Relaxed structures: amorphous Y80Hf14Sr6 oxide

A learned potential made each cell by melting and quenching, and DFT then relaxed it at 0 K.

A cell of the glass, with its volume free (Hf6O62Sr2Y32), relaxed in r2SCAN+rVV10:
102
Lattice="11.3339 0 0 0 11.3339 0 0 0 11.3339" pbc="T T T"
Y 0.519 4.18 0.165
O 8.067 9.579 0.383
O 3.929 2.256 0.668
O 7.994 6.679 0.941
O 2.576 10.684 0.989
O 11.022 0.087 1.063
O 10.557 5.695 1.082
O 5.115 10.776 1.281
O 10.828 8.664 1.393
Y 7.108 0.132 1.609
O 3.826 6.494 1.578
Y 1.11 7.089 1.565
Y 8.573 4.093 1.665
Y 3.517 4.186 1.654
Y 6.018 6.108 1.78
O 8.281 1.972 1.893
O 6.027 3.918 1.939
Y 4.133 8.929 1.914
O 10.72 3.212 1.966
O 1.529 4.847 2.116
Y 8.811 8.353 2.278
Y 3.727 0.865 2.409
Y 0.874 10.21 2.543
O 6.23 8.218 2.552
Y 10.105 1.245 2.735
O 2.161 8.48 2.887
O 8.74 10.547 2.944
O 5.754 1.161 3.283
Hf 11.265 4.692 3.378
O 1.473 0.884 3.49
O 3.602 3.06 3.649
O 9.264 4.834 3.656
O 0.142 6.639 3.765
O 3.913 10.331 3.753
O 6.632 5.631 4.041
Y 5.757 3.256 4.168
O 11.284 9.535 4.423
O 8.835 7.775 4.473
Y 6.225 7.832 4.711
O 9.661 1.197 4.887
O 0.517 3.837 5.056
Y 9.015 10.301 5.138
Y 5.42 11.26 5.124
Y 2.006 2.186 5.174
Hf 8.345 5.741 5.234
Y 2.588 9.084 5.16
Hf 10.993 7.78 5.4
O 4.27 7.695 5.553
O 6.885 9.719 5.584
O 6.692 1.765 5.717
O 3.92 1.433 6.249
O 5.202 3.967 6.303
O 8.532 4.079 6.284
Hf 8.62 2.048 6.397
Sr 3.307 5.661 6.38
O 1.348 7.476 6.443
O 4.046 10.121 6.389
O 9.948 6.355 6.526
O 7.116 6.844 6.551
O 10.159 9.186 6.776
O 1.474 10.141 7.001
O 8.722 0.101 7.085
O 1.492 1.386 7.247
Y 11.049 4.437 7.227
Hf 5.475 2.266 7.391
O 10.252 2.374 7.617
O 1.804 4.32 7.624
Y 10.998 0.075 7.701
Y 4.989 8.648 7.684
Hf 3.005 11.329 7.655
Y 8.605 8.006 7.793
O 5.282 0.31 8.214
O 7.436 2.306 8.263
Sr 6.349 5.19 8.332
O 4.345 6.695 8.395
Y 1.214 8.527 8.717
O 6.91 9.215 8.814
Y 7.416 0.065 8.922
O 3.347 9.571 8.896
O 4.797 3.219 9.047
Y 2.536 3.064 9.168
O 7.836 6.683 9.344
O 2.97 0.874 9.549
O 10.596 4.654 9.473
O 10.192 8.134 9.509
O 0.525 10.432 9.566
O 9.48 0.373 9.704
Y 9.528 2.584 9.688
O 0.525 2.399 10.291
Y 9.556 6.24 10.526
Y 3.671 6.547 10.499
Y 4.494 10.886 10.542
O 1.616 7.396 10.683
Y 6.844 8.052 10.747
O 6.481 0.869 10.811
O 8.178 3.839 10.878
O 2.579 4.521 10.864
Y 10.111 9.904 10.935
Y 1.324 0.52 10.977
Y 5.926 3.058 11.04
O 5.566 5.434 10.972
O 4.778 8.528 11.049

A cell of the glass, with its volume free (Hf5O61Sr3Y32), relaxed in r2SCAN+rVV10:
101
Lattice="11.3945 0 0 0 11.3945 0 0 0 11.3945" pbc="T T T"
Hf 2.502 11.051 0.092
Y 7.344 3.509 0.245
O 5.584 7.926 0.187
O 11.376 6.877 0.465
O 8.925 10.262 0.473
Hf 7.326 8.854 0.627
O 0.954 9.811 0.708
Y 5.654 0.534 0.83
O 0.367 3.88 1.105
O 9.022 4.57 1.115
Sr 2.914 3.044 1.172
O 1.64 1.061 1.348
O 3.1 6.565 1.373
O 5.886 4.826 1.575
O 3.77 10.539 1.619
O 10.308 1.246 1.766
O 7.34 1.771 1.767
Y 1.029 6.017 2.229
O 8.072 7.835 2.246
O 6.664 10.161 2.205
Y 8.538 0.031 2.416
Y 3.368 8.538 2.437
O 4.715 1.824 2.48
Y 0.352 11.041 2.491
Y 7.736 5.667 2.579
Y 10.219 3.346 2.754
Y 4.306 5.453 3.139
O 1.309 8.127 3.22
O 4.943 7.438 3.43
O 10.729 5.412 3.522
O 10.063 10.195 3.484
Y 3.537 0.42 3.647
O 2.289 4.903 3.711
Y 6.479 2.423 3.778
O 8.188 3.818 3.754
Y 6.669 8.613 3.944
Sr 9.981 7.692 4.122
O 0.094 2.631 4.434
O 3.455 9.687 4.411
O 1.229 11.262 4.439
O 5.477 4.352 4.493
O 8.067 0.734 4.619
O 7.692 6.583 4.6
O 2.974 2.065 4.95
O 5.155 0.2 5.155
Y 1.524 8.853 5.32
O 8.365 9.18 5.283
Y 0.526 4.754 5.365
Y 9.789 10.882 5.551
Hf 1.177 1.557 5.709
Y 7.811 4.774 5.784
O 0.436 6.932 5.8
Y 4.136 3.499 6.056
O 5.794 8.775 6.085
O 6.335 2.713 6.215
Hf 4.197 10.131 6.319
Y 6.873 0.659 6.501
O 9.87 4.384 6.519
O 11.189 9.486 6.597
O 10.923 0.927 6.867
O 3.206 5.25 6.938
O 3.133 8.501 6.87
O 1.237 3.184 6.958
Hf 7.628 8.702 7.084
O 2.435 11.346 7.05
Y 4.609 6.825 7.316
O 6.437 5.265 7.487
O 8.862 7.209 7.566
Y 10.999 7.431 7.719
O 8.234 10.489 7.677
O 5.2 10.922 7.964
O 8.05 1.82 8.057
Y 10.108 2.842 8.06
O 4.204 2.768 8.178
Y 0.357 10.908 8.408
O 6.406 7.917 8.497
Y 6.357 3.233 8.567
Y 2.079 4.37 8.745
Y 3.563 0.838 8.827
O 0.589 6.021 9.071
Y 7.694 6.207 9.243
O 3.992 7.033 9.383
O 11.323 8.951 9.361
O 8.877 4.301 9.604
Y 8.116 0.227 9.684
O 10.217 0.727 9.698
O 0.181 3.344 9.689
Y 5.053 9.082 9.719
O 1.54 0.691 9.909
O 3.069 9.859 9.969
O 6.261 4.787 10.204
O 6.713 1.809 10.429
Sr 1.882 7.662 10.362
O 3.064 4.45 10.661
O 6.507 10.361 10.747
O 8.518 7.667 10.772
Y 10.659 5.02 10.861
O 3.938 1.075 11.012
Y 0.043 1.781 11.203
Y 4.63 5.865 11.157
Y 10.434 8.764 11.306

A cell of the glass, with its volume free (Hf6O62Sr2Y32), relaxed in r2SCAN+rVV10:
102
Lattice="11.4048 0 0 0 11.4048 0 0 0 11.4048" pbc="T T T"
O 1.387 3.766 0.001
Y 10.966 5.075 0.216
Y 5.164 1.821 0.296
O 11.378 7.2 0.405
O 8.315 10.322 0.429
O 4.598 8.725 0.547
O 3.123 6.441 0.635
O 8.727 5.539 0.705
O 6.879 7.773 0.993
O 5.542 11.178 1.125
O 10.056 3.205 1.178
Y 0.489 1.993 1.32
O 6.973 2.795 1.427
Y 3.494 10.387 1.469
Sr 9.248 8.013 1.627
O 10.351 0.261 1.68
Y 3.067 4.255 1.699
Y 4.988 7.196 2.041
Y 1.449 7.185 2.092
O 1.82 0.26 2.249
O 4.279 2.271 2.415
O 11.334 5.497 2.495
Sr 7.661 0.173 2.563
O 4.943 5.043 2.659
Y 9.239 4.717 2.811
O 1.574 3.083 2.855
O 0.032 8.444 3.041
O 3.63 8.809 3.009
Hf 5.945 3.327 3.059
Y 0.009 10.569 3.265
O 2.499 5.826 3.451
O 9.082 6.806 3.785
Y 2.607 1.542 3.981
O 7.302 4.596 4.049
O 5.545 7.326 4.111
O 9.484 9.806 4.148
O 6.848 1.933 4.159
Y 0.792 4.635 4.404
O 6.302 10.589 4.355
O 10.161 3.495 4.518
Hf 4.813 9.205 4.736
O 3.712 11.015 4.82
O 0.888 0.247 4.884
Y 4.225 5.572 4.87
Hf 10.459 7.934 4.873
O 4.267 3.274 5.068
Y 7.408 6.686 5.32
Y 5.432 1 5.545
O 1.396 2.808 5.545
Y 8.219 3.113 5.544
O 0.67 8.872 5.733
O 11.283 6.215 5.801
Y 8.036 10.231 5.821
O 8.867 0.956 5.855
Y 11.014 1.568 6.057
O 6.427 8.677 6.113
O 2.568 5.301 6.275
O 9.021 8.12 6.3
O 3.62 8.514 6.291
Y 2.051 10.515 6.409
O 5.559 6.074 6.627
O 8.19 5.111 6.764
O 3.474 1.285 6.91
Hf 2.834 3.302 6.863
Y 1.583 7.273 7.025
O 6.63 2.567 7.056
O 6.2 0.012 7.311
O 9.918 2.818 7.518
Y 10.127 5.089 7.701
Y 5.368 8.007 7.81
O 0.778 0.726 7.869
Y 6.22 4.496 7.949
O 8.768 10.556 7.923
Y 8.116 1.157 8.144
O 1.718 9.338 8.321
O 4.257 3.537 8.377
O 1.538 3.715 8.377
O 10.861 7.071 8.462
Y 9.211 8.619 8.47
Y 4.922 1.296 8.591
Y 11.399 2.418 9.26
O 2.262 6.775 9.266
O 7.351 8.032 9.413
O 4.655 9.272 9.427
O 7.428 4.554 9.676
O 4.971 6.446 9.7
Y 1.897 11.057 9.675
O 10.231 4.245 9.776
Y 3.003 4.67 9.881
O 6.614 1.68 9.975
Y 0.593 8.113 10.013
O 9.353 1.403 10.064
O 10.499 9.651 10.099
O 3.688 0.709 10.33
Hf 3.622 7.865 10.45
O 0.447 0.815 10.818
Y 7.047 6.335 10.755
Y 8.358 3.193 11.045
Y 6.366 9.637 11.081
Hf 9.945 11.237 11.133
O 2.148 9.314 11.204
O 4.267 3.761 11.354

A cell of the glass, with its volume free (Hf5O61Sr3Y32), relaxed in r2SCAN+rVV10:
101
Lattice="11.3895 0 0 0 11.3895 0 0 0 11.3895" pbc="T T T"
O 11.366 4.408 0.067
O 8.451 4.643 0.107
O 5.552 4.827 0.096
O 6.543 10.452 0.104
Y 8.338 8.902 0.171
O 6.461 7.605 0.427
O 4.798 1.734 0.546
O 7.847 1.994 0.713
O 3.568 10.133 0.745
O 10.657 1.641 0.762
O 2.838 3.912 1.014
O 0.742 7.201 1.056
O 9.409 10.625 1.083
Y 10.031 5.965 1.157
O 0.731 10.162 1.248
O 2.167 1.198 1.275
Y 4.912 6.726 1.669
Y 0.774 2.964 1.792
Y 7.105 3.932 1.773
O 8.991 7.881 2.071
Hf 3.787 2.364 2.228
Y 5.65 10.596 2.166
Y 9.042 1.047 2.394
Hf 2.314 10.825 2.377
O 8.765 5.202 2.69
O 6.247 5.659 2.93
Sr 10.579 9.374 2.931
O 0.261 4.994 3.005
O 5.654 8.613 2.984
O 4.006 0.45 3.123
Y 1.594 6.951 3.056
O 5.294 3.146 3.282
O 8.077 2.713 3.394
O 2.559 8.998 3.378
O 10.895 2.157 3.499
O 3.505 6.098 3.462
O 7.085 0.028 3.601
O 2.391 2.699 3.609
Y 7.829 6.936 3.72
O 1.188 11.3 4.024
Y 9.74 3.926 4.109
O 9.779 11.212 4.15
O 0.265 7.828 4.554
Y 5.096 5.059 4.726
Y 6.528 1.971 4.806
Sr 1.681 4.451 5.01
Y 4.674 8.583 4.981
Hf 11.012 1.011 5.282
Y 2.776 1.156 5.276
O 9.285 5.669 5.361
O 6.104 6.881 5.414
O 8.831 8.34 5.394
Y 8.118 10.472 5.435
Y 1.656 9.443 5.55
O 3.666 10.513 5.758
O 6.848 3.86 5.885
O 9.66 2.531 5.952
O 4.652 1.751 6.124
Hf 10.477 7.179 6.07
O 1.111 2.483 6.238
O 2.995 7.878 6.233
O 3.59 4.92 6.43
O 6.239 9.483 6.372
O 1.085 11.347 6.556
O 7.162 0.704 6.659
O 9.848 11.264 6.736
O 0.518 5.749 6.877
Y 8.597 4.615 7.218
Y 7.151 7.59 7.238
O 0.006 8.615 7.285
Y 5.12 11.221 7.274
Sr 5.277 3.568 7.673
Y 2.436 6.427 7.678
O 9.231 6.783 7.728
Y 8.908 1.539 7.781
O 6.86 5.487 8.245
Y 11.336 10.628 8.238
Y 0.967 3.345 8.286
O 10.156 3.573 8.552
Y 10.58 7.531 9.242
O 4.298 10.434 9.197
O 4.821 1.816 9.315
O 7.674 2.473 9.272
O 2.698 4.792 9.269
O 6.751 8.196 9.262
O 10.219 0.809 9.522
O 1.311 7.24 9.624
O 2.017 2.212 9.737
O 10.241 9.509 10.1
O 1.268 10.683 10.082
Y 7.139 6.027 10.365
Y 3.12 0.509 10.468
Y 5.158 8.947 10.522
Y 6.528 1.175 10.631
Y 4.014 3.495 10.564
Y 9.523 2.97 10.661
O 9.182 7.024 10.756
Y 1.795 5.628 11.141
Y 1.826 8.795 11.226
Hf 10.905 11.22 11.247
O 3.509 7.346 11.387

A cell of the glass, with its volume free (Hf6O62Sr2Y32), relaxed in r2SCAN+rVV10:
102
Lattice="11.5596 0 0 0 11.5596 0 0 0 11.5596" pbc="T T T"
Hf 11.27 2.48 0.034
Sr 10.05 7.656 0.128
Y 4.48 9.509 0.177
Y 5.49 0.992 0.256
Sr 1.366 10.497 0.438
O 3.496 11.517 0.598
O 4.056 2.653 0.722
O 11.467 5.843 0.742
Y 1.966 7.024 0.737
O 6.259 8.021 1.207
O 0.498 8.53 1.229
O 1.153 3.421 1.305
O 6.997 5.117 1.255
O 0.207 0.851 1.399
Y 7.608 9.799 1.357
O 3.16 5.204 1.457
O 10.124 3.068 1.711
O 3.49 8.361 1.737
O 6.606 2.178 1.841
Y 2.465 1.578 1.972
Y 5.175 4.045 2.033
O 5.812 10.913 2.04
Hf 11.357 4.691 2.339
O 9.344 8.415 2.343
Y 8.181 3.704 2.576
O 8.585 11.128 2.838
Y 10.341 0.87 3.112
O 1.188 6.319 3.069
Y 5.128 8.046 3.101
Y 0.098 8.269 3.287
O 4.636 5.918 3.414
Y 6.773 0.633 3.481
O 3.597 3.104 3.453
Hf 2.644 4.937 3.453
O 9.717 5.127 3.451
O 6.999 9.091 3.896
O 10.93 10.331 3.862
O 2.536 0.591 3.975
O 0.863 3.913 3.985
O 8.536 2.021 4.114
O 6.416 3.869 4.096
Hf 9.027 9.407 4.058
O 1.737 8.93 4.621
O 11.217 1.077 5.114
O 10.05 7.901 5.136
Y 3.856 1.778 5.232
Y 1.209 10.929 5.325
O 5.679 0.395 5.445
O 3.093 5.38 5.409
Y 5.442 5.437 5.437
O 4.943 7.863 5.414
Y 9.664 5.748 5.572
Y 2.833 7.559 5.737
Y 0.194 3.029 5.937
Y 7.625 3.112 5.879
O 8.519 10.264 5.85
O 7.556 5.483 6.041
Y 6.411 9.455 6.1
O 9.7 3.683 6.432
O 2.261 2.48 6.581
Y 9.84 0.249 6.686
O 5.369 2.955 6.792
O 11.371 10.111 6.951
O 0.696 4.861 7.303
O 8.138 1.511 7.388
Y 2.791 4.461 7.413
Y 9.844 8.61 7.374
O 2.323 11.157 7.389
O 7.583 8.23 7.54
Y 6.097 0.843 7.748
O 9.746 6.343 7.737
O 4.832 5.643 7.765
O 2.378 7.603 7.766
O 11.191 1.684 7.879
O 5.902 10.328 8.023
Y 7.638 6.153 8.201
Y 1.706 1.354 8.606
Y 1.381 9.431 8.597
O 9.066 10.535 8.552
Y 9.486 2.95 8.729
O 7.6 4.068 8.747
O 3.239 3.21 9.097
Y 5.46 3.71 9.082
Y 0.028 5.881 9.093
O 11.196 8.126 9.211
Y 3.801 7.002 9.352
Y 7.172 9.36 9.486
O 5.774 1.675 9.715
O 0.471 11.029 9.845
O 10.876 3.964 10.124
Hf 10.076 11.129 10.097
O 2.063 5.85 10.16
O 5.492 8.015 10.217
O 7.982 6.999 10.327
O 2.707 8.739 10.503
O 9.748 1.461 10.553
O 5.019 5.317 10.644
O 1.418 2.015 10.702
Y 2.654 3.895 11.147
O 6.388 10.572 11.089
O 9.137 9.9 11.269
Hf 6.448 6.507 11.466

A cell of the glass, with its volume free (Hf6O62Sr2Y32), relaxed in r2SCAN+rVV10:
102
Lattice="11.4281 0 0 0 11.4281 0 0 0 11.4281" pbc="T T T"
O 4.163 1.225 0.02
Y 8.843 4.136 0.14
O 0.521 8.289 0.214
O 5.652 5.182 0.366
Y 4.133 3.584 0.487
O 2.369 4.862 0.485
O 3.754 9.572 0.522
O 11.176 5.501 0.698
O 1.114 11.013 0.814
O 6.56 8.551 0.915
O 9.298 8.892 0.963
O 10.529 2.957 1.078
Y 1.615 6.773 1.417
O 8.499 6.023 1.557
Y 3.113 0.223 1.656
O 9.868 0.521 1.879
Y 1.137 3.499 1.878
Y 11.073 9.787 1.899
Sr 7.172 0.666 2.138
O 7.926 3.122 2.099
O 2.997 2.398 2.157
O 3.524 6.964 2.314
Y 4.793 8.65 2.316
Y 6.619 5.006 2.492
Y 7.961 8.297 2.61
O 5.006 10.952 2.611
Y 10.302 6.025 2.771
Hf 9.668 2.372 2.907
O 0.164 7.846 2.857
O 4.637 4.265 3.196
O 1.333 5.305 3.263
O 6.41 7.023 3.469
O 0.327 2.213 3.628
O 10.142 4.183 3.775
O 7.547 10.116 3.927
O 2.645 0.323 3.991
O 11.009 10.459 4.125
Y 3.825 2.419 4.151
Y 3.387 5.773 4.171
O 9.11 7.262 4.221
Hf 0.788 0.52 4.499
O 8.733 1.547 4.48
O 4.447 8.691 4.487
Y 5.514 10.612 4.687
O 7.148 4.703 4.752
O 5.52 1.418 5.013
Y 0.424 4.265 5.211
O 2.627 3.782 5.296
Hf 7.548 6.574 5.26
Sr 11.225 8.235 5.318
Y 8.855 11.032 5.624
Y 7.451 2.827 5.854
O 0.758 0.647 6.437
O 0.276 6.039 6.419
O 6.539 7.879 6.419
Y 4.358 8.184 6.536
O 2.185 8.721 6.471
O 10.607 3.274 6.649
O 3.454 6.125 6.58
O 4.522 10.538 6.727
O 7.215 0.552 6.766
O 9.6 9.366 6.754
O 8.57 6.167 6.929
O 5.465 3.163 7.109
Hf 5.222 1.034 7.19
O 3.267 1.518 7.429
Y 3.416 3.932 7.4
Y 2.295 10.714 7.409
O 9.729 0.684 7.671
Hf 11.304 1.919 7.947
O 8.04 3.315 7.902
Y 1.59 7.11 7.942
Y 9.841 4.862 8.031
Y 7.602 7.536 8.349
O 1.485 3.319 8.416
Y 10.406 10.164 8.581
O 0.872 9.125 8.658
O 5.939 6.252 8.955
O 5.818 0.968 9.057
Y 8.048 1.329 9.126
O 0.705 0.494 9.226
Y 6.31 4.093 9.163
O 0.056 6.057 9.267
O 3.249 10.837 9.361
O 10.442 2.903 9.622
O 4.053 3.606 9.643
O 9.138 8.578 9.596
Y 2.796 1.606 9.675
O 3.097 7.52 9.746
O 6.407 8.99 9.757
O 8.735 5.653 9.871
Y 0.876 4.299 10.309
O 9.389 11.174 10.306
Y 2.02 9.396 10.542
Y 5.135 10.844 10.506
O 7.453 2.887 10.571
Y 5.097 7.14 10.673
Y 10.24 7.095 10.833
Hf 7.992 9.614 10.996
Y 11.009 1.088 11.316
O 1.458 2.385 11.288
O 7.055 11.287 11.389
